Relaxed point defects in IrEr2K3S6 (C2/m)

Each is one defect in a periodic cell, named by the atoms that it adds and removes. Nearby atoms may have rearranged, and its site needn't be the most stable one. Unless it was free, the lattice is the bulk crystal's, which may come from another functional.

S in place of one Er atom (Er7Ir4K12S25, charge -3), loosely relaxed in r2SCAN:
48
Lattice="-5.5625 -5.7759 7.3181 -5.5625 5.7759 7.3181 -7.7508 -5.7759 -7.2908" pbc="T T T"
K -8.824 -3.703 -3.713
S -10.744 -7.479 -1.368
S -7.858 -5.761 -1.408
S -10.883 -3.99 -1.378
S -7.695 -1.794 -1.349
Er -13.225 -4.257 -0.032
Er -3.262 -1.985 0.018
Ir -13.281 -0.143 0.036
Ir -6.644 -0.037 0.046
Ir -9.867 -5.72 0.074
Er -6.696 -3.86 0.089
Er -10.025 -1.905 0.072
S -8.972 -7.552 1.441
S -12.306 -1.964 1.405
S -5.588 -1.789 1.446
S -1.955 -0.086 1.443
S -8.685 0.013 1.448
S -12.273 -9.966 1.487
S -8.926 -3.909 1.527
S -11.802 -5.705 1.611
K -4.154 0.015 3.546
K -7.794 2.112 3.524
K -11.173 -7.848 3.646
K -14.316 -5.83 3.601
K -7.884 -5.854 3.729
K -14.315 -2.085 3.686
K -11.035 -0.104 3.68
K -11.053 -3.76 3.803
K -4.465 -3.655 3.828
K -7.636 -2.008 3.783
S -7.469 0.298 5.844
S -16.823 -5.807 5.912
S -6.601 -4.239 5.901
S -10.041 1.817 5.934
S -10.166 -5.807 5.98
S -13.261 -4.051 6.011
S -9.956 -1.822 5.974
S -5.707 -0.82 5.972
S -6.531 3.824 5.969
Er -8.704 -3.843 7.348
Er -15.705 -3.822 7.366
Er -12.216 -1.921 7.381
Ir -9.135 0.003 7.426
S -11.153 -4.047 8.713
S -8.04 -1.729 8.765
S -7.94 1.707 8.776
S -11.121 -0.007 8.931
K -10.033 -2.004 11.045

S in place of one Er atom (Er7Ir4K12S25, charge -5), relaxed in r2SCAN:
48
Lattice="-5.5625 -5.7759 7.3181 -5.5625 5.7759 7.3181 -7.7508 -5.7759 -7.2908" pbc="T T T"
K -8.733 -3.973 -3.599
S -4.532 -3.667 -1.643
S -10.774 -7.5 -1.518
S -7.723 -5.771 -1.396
S -10.95 -3.989 -1.436
S -7.674 -1.738 -1.429
Ir -9.84 -5.747 -0.072
Er -6.571 -3.806 -0.024
Er -9.944 -1.9 0.02
Ir -13.25 -0.067 0.006
Ir -6.594 -0.022 0.029
Er -3.274 -2.087 0.087
S -11.883 -5.817 1.211
S -8.836 -7.512 1.318
S -8.932 -3.936 1.393
S -12.187 -1.829 1.38
S -8.641 0.027 1.409
S -1.977 -0.05 1.416
S -12.156 -9.971 1.47
S -5.584 -1.77 1.468
K -11.257 -7.752 3.435
K -11.284 -4.082 3.542
K -7.8 2.136 3.527
K -14.523 -5.898 3.634
K -7.961 -5.786 3.698
K -4.321 -3.724 3.678
K -10.822 -0.114 3.731
K -7.626 -2.033 3.772
K -14.1 -1.835 3.753
K -4.641 -0.045 3.85
S -9.987 -2.388 5.501
S -6.492 -4.197 5.765
S -16.794 -5.789 5.889
S -7.297 0.272 5.871
S -10.1 -5.873 5.996
S -13.21 -4.048 5.993
S -6.576 3.939 5.96
Er -11.822 -1.858 7.244
Ir -9.402 0.473 7.236
Er -8.589 -3.817 7.285
Er -15.599 -3.737 7.291
Er -5.637 1.742 7.347
S -6.888 -2.169 8.583
S -11.082 -4.054 8.691
S -8.783 -1.299 8.653
S -11.167 0.184 8.876
S -7.505 2.088 9.102
K -10.102 -2.068 11.154

S in place of one Er atom (Er7Ir4K12S25, charge -2, atomic moments summing to 0.8 μB), loosely relaxed in r2SCAN:
48
Lattice="-5.5625 -5.7759 7.3181 -5.5625 5.7759 7.3181 -7.7508 -5.7759 -7.2908" pbc="T T T"
K -8.834 -3.709 -3.7
S -7.862 -5.757 -1.408
S -10.906 -4.007 -1.371
S -7.689 -1.793 -1.355
S -10.751 -7.479 -1.342
Er -13.228 -4.248 -0.022
Er -3.275 -1.981 0.026
Ir -13.287 -0.071 0.039
Ir -6.645 -0.037 0.043
Ir -9.88 -5.737 0.074
Er -6.678 -3.858 0.079
Er -9.993 -1.916 0.062
S -8.968 -7.554 1.447
S -12.318 -1.935 1.379
S -5.589 -1.788 1.443
S -1.973 -0.06 1.444
S -12.274 -9.96 1.469
S -8.92 -3.92 1.516
S -8.681 0.006 1.454
S -11.794 -5.72 1.581
K -7.796 2.112 3.536
K -14.316 -5.83 3.604
K -4.197 -0.002 3.572
K -11.164 -7.84 3.657
K -7.872 -5.851 3.727
K -14.325 -2.068 3.687
K -11.046 -0.098 3.674
K -11.061 -3.761 3.784
K -4.444 -3.669 3.8
K -7.659 -2.008 3.751
S -7.444 0.27 5.85
S -16.819 -5.797 5.924
S -6.583 -4.244 5.924
S -10.019 1.816 5.93
S -10.167 -5.806 5.968
S -13.254 -4.048 6.002
S -9.953 -1.815 5.97
S -5.748 -0.918 6.022
S -6.52 3.836 5.99
Er -15.655 -3.827 7.362
Er -8.767 -3.832 7.374
Er -12.219 -1.913 7.374
Ir -9.109 0.005 7.423
S -11.167 -4.046 8.719
S -8.035 -1.73 8.756
S -7.921 1.712 8.772
S -11.105 -0.006 8.917
K -10.029 -2 11.043

S in place of one Er atom (Er7Ir4K12S25, charge -4, atomic moments summing to 0.9 μB), loosely relaxed in r2SCAN:
48
Lattice="-5.5625 -5.7759 7.3181 -5.5625 5.7759 7.3181 -7.7508 -5.7759 -7.2908" pbc="T T T"
K -8.763 -3.983 -3.565
S -10.819 -7.488 -1.464
S -7.761 -5.801 -1.418
S -10.953 -3.992 -1.414
S -7.681 -1.749 -1.41
Ir -9.851 -5.731 -0.04
Er -6.606 -3.835 -0.027
Er -3.3 -1.957 0.012
Er -9.982 -1.905 0.023
Ir -13.279 -0.072 -0.008
Ir -6.608 -0.012 0.015
S -8.899 -7.541 1.344
S -11.848 -5.714 1.333
S -8.903 -3.931 1.405
S -12.253 -1.841 1.38
S -5.6 -1.78 1.43
S -8.663 0.023 1.397
S -1.992 -0.035 1.414
S -12.197 -9.983 1.459
K -11.268 -7.762 3.47
K -7.803 2.088 3.546
K -14.413 -5.86 3.592
K -11.146 -3.925 3.632
K -7.913 -5.829 3.664
K -4.387 -3.732 3.691
K -14.245 -1.933 3.696
K -10.922 -0.089 3.673
K -7.673 -2.042 3.757
K -4.59 -0.051 3.808
S -10.002 -2.096 5.693
S -10.034 2.049 5.717
S -6.535 -4.196 5.754
S -7.113 0.203 5.821
S -16.815 -5.803 5.873
S -6.581 3.926 5.935
S -10.118 -5.763 5.963
S -13.255 -4.067 5.957
Er -15.668 -3.773 7.288
Er -8.557 -3.737 7.337
Er -12.06 -1.992 7.264
Ir -9.087 0.467 7.293
Er -5.618 1.734 7.324
S -6.694 -2.238 8.608
S -11.086 -4.049 8.707
S -8.555 -1.312 8.725
S -11.07 0.107 8.776
S -7.724 2.006 8.924
K -10.098 -2.078 11.113

S in place of one Ir atom (Er8Ir3K12S25, charge -1), relaxed in r2SCAN:
48
Lattice="-5.5625 -5.7759 7.3181 -5.5625 5.7759 7.3181 -7.7508 -5.7759 -7.2908" pbc="T T T"
K -8.858 -3.775 -3.688
S -11.015 -7.56 -1.41
S -7.968 -5.775 -1.443
S -11.015 -3.991 -1.409
S -7.591 -1.792 -1.358
Ir -9.993 -5.775 -0.016
Er -6.67 -3.892 -0.001
Er -9.983 -1.911 0.017
Er -13.236 -7.701 0.124
Er -13.237 -3.85 0.123
Ir -6.65 0.002 0.054
Er -3.458 -1.872 0.193
S -8.946 -7.513 1.377
S -11.96 -5.775 1.446
S -8.945 -4.037 1.376
S -8.697 0 1.429
S -12.136 -9.558 1.547
S -12.137 -1.994 1.547
S -5.766 -1.825 1.487
S -2.41 0.002 1.667
K -7.758 -5.775 3.545
K -14.155 -5.777 3.605
K -14.419 -1.996 3.63
K -11.162 0.001 3.648
K -10.994 -7.737 3.729
K -10.993 -3.813 3.728
K -4.415 -3.817 3.685
K -7.903 -1.939 3.655
K -7.902 1.934 3.654
K -4.643 0.002 3.756
S -16.303 -5.775 5.675
S -6.832 -3.908 5.813
S -6.834 3.907 5.811
S -10.175 -5.775 5.972
S -13.153 -3.982 5.959
S -9.891 -1.777 5.985
S -6.862 -0.001 5.966
S -9.89 1.778 5.985
Er -15.544 -3.864 7.335
Er -12.234 -1.881 7.317
Ir -8.881 0 7.359
Er -9.021 -3.902 7.51
S -7.858 -1.768 8.736
S -7.857 1.769 8.736
S -11.328 -3.948 8.806
S -10.917 0 8.762
K -9.978 -1.961 11.004
S -11.289 -0.001 13.291

S in place of one Ir atom (Er8Ir3K12S25, charge -3), loosely relaxed in r2SCAN:
48
Lattice="-5.5625 -5.7759 7.3181 -5.5625 5.7759 7.3181 -7.7508 -5.7759 -7.2908" pbc="T T T"
K -8.838 -3.845 -3.695
S -11.018 -7.572 -1.41
S -7.951 -5.828 -1.416
S -10.998 -4.042 -1.409
S -7.578 -1.845 -1.379
Ir -9.983 -5.805 -0.007
Er -6.651 -3.925 0.017
Er -13.296 -3.816 0.041
Er -10.015 -1.916 -0.039
Ir -6.615 -0.031 0.016
Er -13.294 -7.777 0.067
Er -3.29 -1.96 0.092
S -8.687 0.021 1.318
S -8.91 -7.55 1.358
S -11.99 -5.802 1.42
S -8.932 -4.07 1.382
S -5.723 -1.862 1.427
S -12.087 -2.032 1.583
S -11.927 -9.482 1.78
S -2.513 -0.144 1.819
K -8.021 -1.779 3.481
K -7.691 -5.895 3.617
K -14.173 -5.83 3.629
K -7.902 1.898 3.634
K -10.945 -3.88 3.726
K -4.411 -3.805 3.7
K -14.392 -2.076 3.659
K -11.189 -0.059 3.71
K -10.898 -7.638 3.785
K -4.731 -0.054 3.78
S -7.007 -3.555 5.373
S -16.415 -5.815 5.655
S -6.775 3.707 5.774
S -13.139 -4.005 5.933
S -10.097 -5.79 6.002
S -9.9 -1.781 5.989
S -6.867 -0.015 5.973
S -9.932 1.708 5.967
S -6.045 -4.517 6.957
Er -15.595 -3.889 7.293
Er -12.166 -1.965 7.335
Er -8.733 -3.975 7.437
Ir -8.881 -0.018 7.373
S -11.209 -4.011 8.746
S -7.862 -1.783 8.756
S -10.907 -0.034 8.797
S -7.839 1.721 8.782
K -9.997 -2.047 11.05

S in place of one Ir atom (Er8Ir3K12S25, charge -5), loosely relaxed in r2SCAN:
48
Lattice="-5.5625 -5.7759 7.3181 -5.5625 5.7759 7.3181 -7.7508 -5.7759 -7.2908" pbc="T T T"
K -8.912 -3.685 -3.621
S -7.941 -5.771 -1.451
S -11.024 -4.058 -1.423
S -10.973 -7.494 -1.349
S -7.476 -1.899 -1.327
S -12.697 -10.401 -0.759
Er -9.951 -2.007 -0.052
Ir -9.953 -5.758 -0.023
Er -13.286 -3.882 0.046
Er -6.622 -3.948 0.064
Er -3.249 -1.882 0.113
Ir -6.713 -0.048 0.084
S -11.947 -5.82 1.341
S -8.842 0.015 1.343
S -8.994 -7.533 1.388
S -8.87 -4.051 1.453
S -5.693 -1.85 1.483
S -12.083 -2.083 1.58
S -2.405 0.042 1.696
S -12.037 -9.289 2.014
K -13.924 -5.892 3.482
K -8.001 -1.677 3.525
K -14.42 -2.019 3.637
K -8.006 1.897 3.642
K -7.591 -5.86 3.671
K -4.457 -3.892 3.719
K -11.243 -0.009 3.662
K -10.789 -7.522 3.845
K -10.844 -3.825 3.795
K -4.665 -0.049 3.755
S -16.014 -6.166 5.387
S -7.453 -3.599 5.472
S -6.786 3.684 5.783
S -13.226 -4.047 5.939
S -10.099 -1.643 6.024
S -6.871 -0.065 5.97
S -9.916 1.747 6.019
S -10.231 -5.782 6.113
Er -15.904 -4.051 7.229
Er -5.6 -2.286 7.246
Er -12.372 -1.974 7.334
Er -8.996 -3.819 7.412
Ir -8.899 -0.015 7.389
S -11.382 -3.983 8.814
S -7.872 -1.792 8.754
S -10.918 -0.083 8.803
S -7.832 1.737 8.804
K -10.04 -2.076 11.054

S in place of one Ir atom (Er8Ir3K12S25, charge -2, atomic moments summing to 0.7 μB), relaxed in r2SCAN:
48
Lattice="-5.5625 -5.7759 7.3181 -5.5625 5.7759 7.3181 -7.7508 -5.7759 -7.2908" pbc="T T T"
K -8.864 -3.774 -3.678
S -11.008 -7.541 -1.393
S -7.957 -5.775 -1.428
S -11.007 -4.009 -1.394
S -7.578 -1.806 -1.372
Ir -9.975 -5.775 0.001
Er -6.651 -3.883 0.013
Er -9.999 -1.899 -0.016
Ir -6.628 0 0.027
Er -13.247 -7.692 0.126
Er -13.246 -3.859 0.127
Er -3.357 -1.89 0.144
S -8.933 -7.532 1.382
S -8.932 -4.019 1.382
S -5.713 -1.819 1.448
S -8.687 0 1.376
S -11.942 -5.775 1.474
S -12.122 -9.55 1.562
S -12.122 -2.001 1.563
S -2.417 0.002 1.693
K -14.147 -5.774 3.63
K -7.812 -5.777 3.594
K -14.427 -1.998 3.641
K -7.918 -1.874 3.6
K -7.92 1.876 3.598
K -10.974 -7.742 3.736
K -10.973 -3.811 3.736
K -4.451 -3.849 3.744
K -11.188 0.003 3.651
K -4.657 0 3.754
S -16.313 -5.776 5.674
S -6.812 -3.617 5.752
S -6.814 3.617 5.751
S -13.14 -3.968 5.947
S -10.133 -5.776 5.967
S -6.065 -5.781 5.982
S -9.908 -1.747 5.981
S -6.855 0.002 5.998
S -9.907 1.749 5.982
Er -15.561 -3.877 7.302
Er -12.213 -1.892 7.332
Ir -8.879 0.001 7.381
Er -8.918 -3.883 7.46
S -11.276 -3.956 8.766
S -7.86 -1.76 8.783
S -10.923 0.001 8.776
S -7.859 1.763 8.783
K -10.015 -1.93 11.061

S in place of one Ir atom (Er8Ir3K12S25, charge -4, atomic moments summing to 0.7 μB), relaxed in r2SCAN:
48
Lattice="-5.5625 -5.7759 7.3181 -5.5625 5.7759 7.3181 -7.7508 -5.7759 -7.2908" pbc="T T T"
K -8.902 -3.737 -3.64
S -7.942 -5.76 -1.432
S -10.998 -4.036 -1.404
S -10.965 -7.479 -1.318
S -7.531 -1.871 -1.334
Ir -9.951 -5.755 0.011
Er -13.271 -3.896 0.041
Er -9.949 -2.034 0.043
Er -6.637 -3.922 0.055
Er -3.247 -1.895 0.072
Ir -6.709 -0.025 0.065
S -8.999 -7.539 1.413
S -11.967 -5.848 1.369
S -5.711 -1.808 1.45
S -8.801 0.021 1.377
S -8.861 -4.057 1.504
S -12.093 -2.083 1.592
S -2.417 0.008 1.696
S -12.092 -9.429 1.862
K -14.012 -5.856 3.515
K -4.418 -3.689 3.489
K -14.411 -2.004 3.649
K -7.997 -1.775 3.575
K -7.565 -5.817 3.738
K -11.214 -0.028 3.679
K -7.977 1.895 3.674
K -10.89 -7.632 3.805
K -10.946 -3.883 3.77
K -4.665 -0.01 3.766
S -16.051 -6.085 5.542
S -7.299 -3.595 5.663
S -6.767 3.676 5.794
S -13.252 -4.015 5.957
S -10.061 -1.713 6.021
S -6.859 -0.083 5.975
S -9.925 1.725 6.014
S -10.216 -5.791 6.06
S -4.945 -4.669 6.127
Er -15.855 -4.029 7.229
Er -5.584 -2.255 7.241
Er -12.366 -1.948 7.352
Ir -8.892 -0.038 7.383
Er -9.036 -3.852 7.49
S -11.393 -3.971 8.824
S -7.863 -1.796 8.778
S -10.921 -0.061 8.787
S -7.816 1.729 8.763
K -10.028 -1.974 11.091

K in place of one S atom (Er8Ir4K13S23, charge +1), loosely relaxed in r2SCAN:
48
Lattice="-5.5625 -5.7759 7.3181 -5.5625 5.7759 7.3181 -7.7508 -5.7759 -7.2908" pbc="T T T"
K -8.852 -3.741 -3.689
S -11.029 -7.487 -1.422
S -8.017 -5.773 -1.375
S -11.028 -4.061 -1.421
S -7.722 -1.775 -1.434
Er -10.002 -2.059 -0.141
Ir -10.012 -5.774 0.013
Er -6.659 -3.832 -0.02
Er -3.382 -1.845 -0.015
Ir -13.217 0.002 0.12
S -12.144 -9.761 1.449
S -8.951 -7.551 1.416
S -12.05 -5.775 1.423
S -8.951 -3.997 1.416
S -12.144 -1.788 1.448
S -5.789 -1.72 1.397
S -2.017 0.003 1.444
K -8.371 0.002 2.599
K -14.447 -5.773 3.643
K -7.547 -5.772 3.597
K -4.396 -3.772 3.635
K -14.414 -2.024 3.628
K -4.443 0.003 3.6
K -11.105 -7.697 3.679
K -11.105 -3.856 3.679
K -7.668 -2.534 3.903
K -11.47 0 3.859
K -7.668 2.542 3.902
S -9.809 -5.775 5.673
S -6.866 0.002 5.784
S -13.284 -3.994 5.884
S -9.894 -1.773 5.875
S -9.894 1.777 5.875
S -16.797 -5.773 5.977
S -6.468 -4.063 6.035
S -6.467 4.066 6.035
Er -15.564 -3.712 7.178
Ir -12.427 -5.773 7.274
Er -8.945 -3.928 7.302
Er -12.221 -1.939 7.298
Er -5.606 -1.902 7.329
Ir -8.877 0.002 7.258
Er -5.605 1.904 7.329
S -11.351 -4.051 8.716
S -7.906 -1.781 8.669
S -10.889 0.003 8.679
S -7.905 1.784 8.67
K -9.962 -1.997 10.95

K in place of one S atom (Er8Ir4K13S23, charge +3), loosely relaxed in r2SCAN:
48
Lattice="-5.5625 -5.7759 7.3181 -5.5625 5.7759 7.3181 -7.7508 -5.7759 -7.2908" pbc="T T T"
K -8.859 -3.772 -3.732
S -11.143 -7.369 -1.51
S -11.142 -4.178 -1.512
S -8.038 -5.774 -1.384
S -7.691 -1.731 -1.318
Er -10.12 -2.318 -0.231
Ir -10.054 -5.773 -0.002
Er -6.626 -3.9 -0.008
Er -3.324 -1.911 0.029
Ir -13.213 0.003 0.082
S -5.699 -1.733 1.326
S -12.136 -9.766 1.395
S -8.976 -7.53 1.411
S -12.064 -5.774 1.427
S -8.974 -4.017 1.41
S -12.137 -1.779 1.395
S -2.002 0.002 1.414
K -8.749 0.009 1.752
K -4.482 -0.001 3.478
K -7.692 -5.774 3.638
K -14.422 -1.999 3.586
K -11.143 -7.752 3.666
K -14.402 -5.775 3.687
K -4.407 -3.852 3.699
K -11.14 -3.793 3.666
K -7.643 -2.304 3.863
K -11.459 0.003 3.864
K -7.638 2.31 3.865
S -10.006 -5.773 5.798
S -6.921 0.002 5.848
S -9.902 -1.771 5.891
S -9.9 1.775 5.889
S -6.513 -4.057 6.007
S -13.254 -4.041 6
S -6.513 4.062 6.009
S -16.676 -5.772 6.127
Ir -11.959 -5.774 7.069
Er -15.681 -3.453 7.088
Er -8.886 -3.86 7.347
Er -12.191 -1.873 7.312
Er -5.674 -1.869 7.345
Ir -8.914 0.002 7.3
Er -5.671 1.874 7.344
S -11.261 -4.04 8.645
S -7.922 -1.756 8.73
S -10.929 0.002 8.747
S -7.92 1.76 8.728
K -9.971 -1.917 11.019

K in place of one S atom (Er8Ir4K13S23, charge -1), loosely relaxed in r2SCAN:
48
Lattice="-5.5625 -5.7759 7.3181 -5.5625 5.7759 7.3181 -7.7508 -5.7759 -7.2908" pbc="T T T"
K -8.851 -4.084 -3.155
S -4.771 -3.533 -1.867
S -11.087 -3.992 -1.31
S -7.79 -1.639 -1.344
S -11.126 -7.64 -1.165
S -7.89 -5.939 -1.236
Er -3.31 -1.935 -0.196
Er -6.566 -3.805 -0.054
Ir -10.03 -5.804 0.037
Er -10.063 -1.909 0.049
S -12.137 -5.653 1.298
S -9.051 -7.606 1.376
S -8.946 -3.999 1.357
S -5.643 -1.734 1.365
S -8.724 0.002 1.442
S -2.071 -0.234 1.482
K -12.255 -9.818 1.594
S -12.309 -1.669 1.568
K -7.96 2.023 3.52
K -14.512 -5.743 3.565
K -7.714 -5.692 3.619
K -11.011 -3.706 3.559
K -7.737 -2.048 3.635
K -11.238 -7.163 3.709
K -4.437 -3.712 3.704
K -4.494 -0.009 3.726
K -14.49 -2.056 3.751
K -10.901 -0.185 3.981
S -6.779 3.804 5.511
S -7.067 0.193 5.746
S -12.988 -3.949 5.819
S -10.138 -5.59 6.011
S -6.513 -3.985 6.028
S -9.736 -1.893 6.043
S -16.908 -5.696 6.087
Er -15.12 -3.906 7.105
Er -5.952 -1.522 7.176
Ir -5.774 5.376 7.227
Ir -12.21 -5.701 7.348
Ir -8.922 -0.016 7.29
Er -5.697 2.229 7.257
Er -11.916 -1.86 7.446
Er -8.67 -3.9 7.545
S -7.948 1.792 8.629
S -11.143 -3.997 8.816
S -10.845 0.094 8.801
S -7.182 -2.418 9.226
K -9.852 -1.924 10.98

K in place of one S atom (Er8Ir4K13S23, charge +2, atomic moments summing to 0.9 μB), loosely relaxed in r2SCAN:
48
Lattice="-5.5625 -5.7759 7.3181 -5.5625 5.7759 7.3181 -7.7508 -5.7759 -7.2908" pbc="T T T"
K -8.868 -3.775 -3.735
S -11.14 -7.373 -1.504
S -11.14 -4.174 -1.505
S -8.032 -5.774 -1.388
S -7.7 -1.734 -1.295
Er -10.112 -2.313 -0.217
Ir -10.05 -5.773 -0.004
Er -6.636 -3.88 -0.002
Er -3.388 -1.851 -0.017
Ir -13.211 0.003 0.092
S -12.148 -9.755 1.406
S -8.977 -7.519 1.421
S -12.068 -5.773 1.418
S -8.977 -4.027 1.42
S -12.149 -1.792 1.406
S -5.699 -1.76 1.379
S -2.016 0.002 1.405
K -8.641 0.004 1.746
K -4.479 0.001 3.483
K -7.624 -5.773 3.639
K -14.429 -1.997 3.583
K -11.154 -7.73 3.686
K -14.407 -5.773 3.691
K -11.154 -3.816 3.686
K -4.41 -3.836 3.686
K -7.672 -2.336 3.874
K -11.445 0.001 3.85
K -7.671 2.342 3.874
S -9.889 -5.773 5.661
S -6.926 0.002 5.829
S -9.915 -1.77 5.89
S -9.914 1.775 5.889
S -13.262 -4.037 6.023
S -6.49 -4.042 6.007
S -6.49 4.047 6.007
S -16.682 -5.773 6.133
Ir -11.912 -5.774 7.124
Er -15.674 -3.458 7.101
Er -8.949 -3.92 7.301
Er -12.2 -1.891 7.318
Er -5.695 -1.876 7.343
Ir -8.917 0.003 7.291
Er -5.695 1.881 7.341
S -11.26 -4.012 8.698
S -7.938 -1.773 8.712
S -10.922 0.003 8.739
S -7.937 1.778 8.712
K -9.972 -1.931 11.006

K in place of one Er atom (Er7Ir4K13S24, charge -2), relaxed in r2SCAN:
48
Lattice="-5.5625 -5.7759 7.3181 -5.5625 5.7759 7.3181 -7.7508 -5.7759 -7.2908" pbc="T T T"
K -8.856 -3.755 -3.695
S -10.758 -7.515 -1.451
S -7.87 -5.765 -1.443
S -10.967 -3.997 -1.396
S -7.688 -1.792 -1.407
K -13.309 -7.674 0.028
Ir -9.891 -5.721 0.011
Er -6.655 -3.855 0.012
Er -9.984 -1.912 0.02
Er -3.325 -1.911 0.006
Ir -13.309 -0.055 0.027
Ir -6.653 -0.038 0.014
S -8.967 -7.542 1.392
S -8.917 -3.935 1.444
S -12.277 -1.817 1.4
S -5.62 -1.793 1.434
S -8.679 -0.001 1.419
S -2.019 -0.021 1.442
S -12.2 -9.963 1.509
S -11.854 -5.589 1.523
K -11.157 -7.773 3.614
K -14.393 -5.796 3.621
K -7.855 -5.836 3.639
K -14.333 -2.024 3.628
K -7.828 2.073 3.596
K -4.447 -3.755 3.721
K -11.04 -3.706 3.748
K -7.716 -1.998 3.732
K -11.014 -0.053 3.708
K -4.479 -0.022 3.728
S -6.666 -4.187 5.834
S -7.015 0.185 5.82
S -16.848 -5.797 5.901
S -10.189 -5.776 5.925
S -9.95 1.841 5.902
S -6.591 3.959 5.944
S -13.231 -4.047 5.962
S -9.903 -1.767 5.953
Er -15.618 -3.85 7.322
Er -8.809 -3.85 7.341
Er -12.216 -1.916 7.332
Ir -8.977 0.054 7.335
Er -5.561 1.832 7.317
S -11.199 -4.047 8.7
S -7.9 1.78 8.74
S -8.109 -1.739 8.797
S -11 0.012 8.788
K -10.097 -2.025 11.034

K in place of one Er atom (Er7Ir4K13S24, charge -1, atomic moments summing to 0.8 μB), relaxed in r2SCAN:
48
Lattice="-5.5625 -5.7759 7.3181 -5.5625 5.7759 7.3181 -7.7508 -5.7759 -7.2908" pbc="T T T"
K -8.865 -3.752 -3.687
S -10.764 -7.506 -1.431
S -7.881 -5.752 -1.428
S -10.978 -3.998 -1.391
S -7.683 -1.782 -1.408
K -13.311 -7.674 0.028
Ir -9.92 -5.739 0.013
Er -6.652 -3.836 0.013
Er -9.97 -1.916 0.013
Er -3.336 -1.914 0.013
Ir -13.31 -0.046 0.026
Ir -6.653 -0.03 0.014
S -8.969 -7.546 1.395
S -8.917 -3.949 1.433
S -12.279 -1.816 1.398
S -5.623 -1.782 1.434
S -8.677 -0.007 1.427
S -2.024 -0.019 1.438
S -12.217 -9.981 1.477
S -11.846 -5.6 1.505
K -11.154 -7.78 3.618
K -14.391 -5.791 3.623
K -7.844 -5.834 3.643
K -14.34 -2.013 3.639
K -7.831 2.067 3.604
K -4.441 -3.755 3.712
K -11.038 -3.713 3.74
K -7.717 -2.003 3.728
K -11.024 -0.051 3.703
K -4.478 -0.017 3.722
S -7.023 0.176 5.836
S -16.843 -5.795 5.906
S -10.192 -5.782 5.919
S -6.65 -4.204 5.865
S -9.9 -1.77 5.949
S -9.949 1.83 5.912
S -6.591 3.959 5.947
S -13.221 -4.036 5.954
Er -15.578 -3.862 7.318
Er -8.85 -3.86 7.347
Er -12.214 -1.906 7.333
Ir -8.95 0.038 7.331
Er -5.561 1.847 7.316
S -11.209 -4.037 8.709
S -7.892 1.779 8.735
S -8.106 -1.73 8.779
S -10.987 0.024 8.774
K -10.092 -2.016 11.024

Er in place of one S atom (Er9Ir4K12S23, charge +1, atomic moments summing to 1.3 μB), loosely relaxed in r2SCAN:
48
Lattice="-5.5625 -5.7759 7.3181 -5.5625 5.7759 7.3181 -7.7508 -5.7759 -7.2908" pbc="T T T"
Ir -7.742 -5.772 -7.236
K -9.018 -3.865 -3.649
S -11.17 -7.42 -1.392
S -11.17 -4.126 -1.392
S -8.01 -1.972 -1.439
S -8.04 -5.774 -1.348
Er -3.197 -1.996 -0.062
Er -6.727 -3.867 0.04
Er -10.262 -2.206 0.004
Ir -10.071 -5.773 0.066
Ir -5.054 0.008 0.114
Er -7.515 0.002 0.211
S -2.06 0.003 1.389
S -12.404 -9.728 1.486
S -9.033 -7.503 1.489
S -12.087 -5.772 1.504
S -9.033 -4.043 1.489
S -12.405 -1.817 1.485
S -5.764 -1.836 1.566
K -7.444 -5.775 3.575
K -4.566 0.003 3.623
K -14.495 -5.775 3.711
K -4.406 -3.805 3.705
K -14.582 -1.907 3.668
K -11.256 0.001 3.702
K -11.228 -7.762 3.761
K -11.224 -3.785 3.76
K -7.896 -2.112 3.764
K -7.899 2.119 3.765
S -9.638 -5.776 5.429
S -6.459 -3.964 5.948
S -13.571 -3.799 5.879
S -9.999 -1.759 5.945
S -6.952 0.003 5.872
S -10.001 1.763 5.945
S -6.461 3.971 5.949
S -16.774 -5.774 6.096
Er -8.753 -3.774 7.255
Er -15.824 -3.565 7.322
Ir -8.956 0.003 7.325
Er -12.288 -1.907 7.358
Er -5.686 -1.829 7.367
Er -5.687 1.837 7.367
S -10.943 0.002 8.73
S -7.943 -1.731 8.76
S -7.943 1.736 8.759
S -11.334 -3.934 8.889
K -9.97 -1.97 11.024

Er in place of one S atom (Er9Ir4K12S23, charge +3), loosely relaxed in r2SCAN:
48
Lattice="-5.5625 -5.7759 7.3181 -5.5625 5.7759 7.3181 -7.7508 -5.7759 -7.2908" pbc="T T T"
K -9.038 -3.688 -3.112
S -7.937 -5.779 -1.367
S -10.994 -7.622 -1.315
S -7.604 -1.762 -1.328
S -11.1 -4.044 -1.244
Ir -10.011 -5.824 0.038
Er -3.333 -1.968 -0.014
Ir -13.094 -0.165 0.002
Ir -6.614 0.018 0.039
Er -6.639 -3.865 0.097
Er -9.942 -1.95 0.098
Er -13.575 -9.652 1.318
S -9.033 -7.604 1.378
S -12.044 -5.842 1.398
S -8.958 -4.074 1.434
S -5.599 -1.75 1.433
S -12.188 -1.777 1.531
S -8.653 -0.015 1.456
S -1.895 0.008 1.476
K -7.875 2.124 3.54
K -11.066 -3.818 3.641
K -7.768 -2.004 3.632
K -4.404 0.036 3.635
K -14.369 -5.767 3.672
K -7.684 -5.717 3.691
K -4.4 -3.8 3.684
K -10.999 -0.024 3.739
K -10.981 -7.646 3.785
K -14.396 -2.032 3.751
S -7.002 0.299 5.706
S -6.698 3.901 5.778
S -16.731 -5.859 5.908
S -10.144 -5.779 5.945
S -13.123 -4.006 5.915
S -9.861 -1.774 5.947
S -9.924 1.724 5.992
S -6.384 -3.962 6.127
Er -5.647 -1.343 6.897
Er -15.336 -3.966 7.221
Er -9.036 -3.852 7.3
Ir -8.827 0 7.309
Er -5.617 2.163 7.338
Er -12.209 -1.856 7.367
S -7.65 -1.839 8.682
S -7.858 1.771 8.74
S -11.198 -3.974 8.756
S -10.83 -0.027 8.767
K -9.992 -2.02 10.984
